Relaxed structures from a DFT study of the aqueous cleavage of the Si-O bond of Si(OSiH3)2(OH)-OSiH3 (a cluster model of SiO2) by HF2⁻; 3 further explicit waters

They can include metastable forms and fragments. Learned potentials proposed many of the starting structures.

The reactants' complex (2 F, 17 H, 7 O and 4 Si atoms, charge -1, singlet), relaxed in B3LYP-D4 in a continuum of water:
30
pbc="F F F"
O -0.39 -1.472 1.4
Si -0.276 0.095 1.046
O -0.375 0.945 2.419
Si 0.316 1.52 3.8
O -1.493 0.606 0.075
Si -2.86 1.543 0.209
O 1.127 0.413 0.273
Si 1.89 1.708 -0.438
F -0.037 -3.334 -0.346
F -1.489 -3.076 -2.126
O 2.322 -2.087 -0.778
O -1.101 -0.403 -2.628
O 1.634 -0.725 -3.177
H -0.273 -2.188 0.713
H 0.144 0.527 4.886
H -0.364 2.784 4.159
H 1.76 1.766 3.57
H -3.543 1.491 -1.101
H -2.477 2.936 0.536
H -3.736 1 1.273
H 1.082 2.207 -1.573
H 2.049 2.784 0.569
H 3.212 1.239 -0.899
H -0.83 -3.209 -1.318
H 1.517 -2.641 -0.663
H 2.118 -1.29 -0.257
H -1.317 -1.349 -2.49
H -1.231 0.002 -1.751
H 1.939 -1.233 -2.394
H 0.683 -0.558 -2.991

The products' complex (2 F, 17 H, 7 O and 4 Si atoms, charge -1, singlet), relaxed in B3LYP-D4 in a continuum of water:
30
pbc="F F F"
O 0.028 -1.673 1.173
Si -1.452 -1.053 1.038
O -1.569 0.369 1.788
Si -2.389 1.524 2.632
O -1.966 -0.949 -0.479
Si -1.975 -0.829 -2.118
O 0.994 1.257 -0.5
Si -0.087 2.498 -0.485
F -2.458 -2.081 1.765
F 1.873 -0.048 1.488
O 3.954 -0.972 0.174
O 2.356 -0.595 -2.089
O 0.905 -2.863 -1.286
H 0.813 -1.034 1.34
H -1.413 2.271 3.455
H -3.06 2.44 1.683
H -3.397 0.873 3.501
H -0.705 -0.253 -2.607
H -2.178 -2.177 -2.697
H -3.103 0.049 -2.505
H -0.159 3.121 0.861
H -1.442 2.034 -0.87
H 0.356 3.509 -1.477
H 1.329 0.81 0.338
H 4.689 -0.352 0.295
H 3.215 -0.613 0.734
H 3.046 -0.73 -1.399
H 1.797 0.111 -1.697
H 0.602 -2.552 -0.411
H 1.397 -2.09 -1.645

An intermediate (2 F, 17 H, 7 O and 4 Si atoms, charge -1, singlet), relaxed in B3LYP-D4 in a continuum of water:
30
pbc="F F F"
O 1.093 -0.22 -0.942
Si 0.442 -0.585 0.579
O 1.157 -0.067 1.996
Si 2.299 -0.674 3.01
O -0.907 -1.56 0.626
Si -1.13 -3.189 0.596
O -0.534 0.862 0.507
Si -0.416 2.228 1.408
F 1.478 -2.016 0.614
F -1.6 3.014 -2.526
O 1.135 2.344 -2.081
O -0.802 -0.875 -2.924
O -2.262 0.948 -1.525
H 1.816 -0.812 -1.198
H 2.444 0.301 4.119
H 1.889 -1.981 3.579
H 3.613 -0.822 2.336
H -2.597 -3.419 0.59
H -0.557 -3.848 1.794
H -0.553 -3.803 -0.625
H 0.941 2.827 1.374
H -1.367 3.206 0.82
H -0.807 2.01 2.825
H -1.674 0.893 -0.718
H 0.209 2.608 -2.238
H 1.079 1.459 -1.66
H -0.529 -0.544 -3.793
H -0.056 -0.656 -2.322
H -1.922 2.116 -2.094
H -1.885 0.254 -2.126

An intermediate (2 F, 17 H, 7 O and 4 Si atoms, charge -1, singlet), relaxed in B3LYP-D4 in a continuum of water:
30
pbc="F F F"
O 1.638 0.087 -0.315
Si 0.412 -0.58 0.571
O 0.436 -0.555 2.229
Si 0.897 -1.575 3.438
O -0.947 -1.099 -0.217
Si -1.452 -2.527 -0.859
O -0.426 1.115 0.739
Si -0.682 1.911 2.195
F 1.154 -2.114 0.508
F -1.101 2.189 -1.271
O 1.522 2.689 -1.209
O 1.403 -0.64 -3.065
O -1.097 0.586 -3.378
H 1.604 1.049 -0.534
H 0.585 -0.891 4.714
H 0.147 -2.852 3.369
H 2.352 -1.854 3.376
H -2.763 -2.271 -1.502
H -1.625 -3.551 0.201
H -0.507 -3.037 -1.88
H -1.298 3.201 1.8
H -1.626 1.174 3.061
H 0.591 2.178 2.894
H -0.773 1.594 -0.179
H 0.552 2.642 -1.377
H 1.933 2.682 -2.087
H 0.512 -0.248 -3.208
H 1.578 -0.468 -2.118
H -1.861 -0.006 -3.316
H -1.155 1.169 -2.58
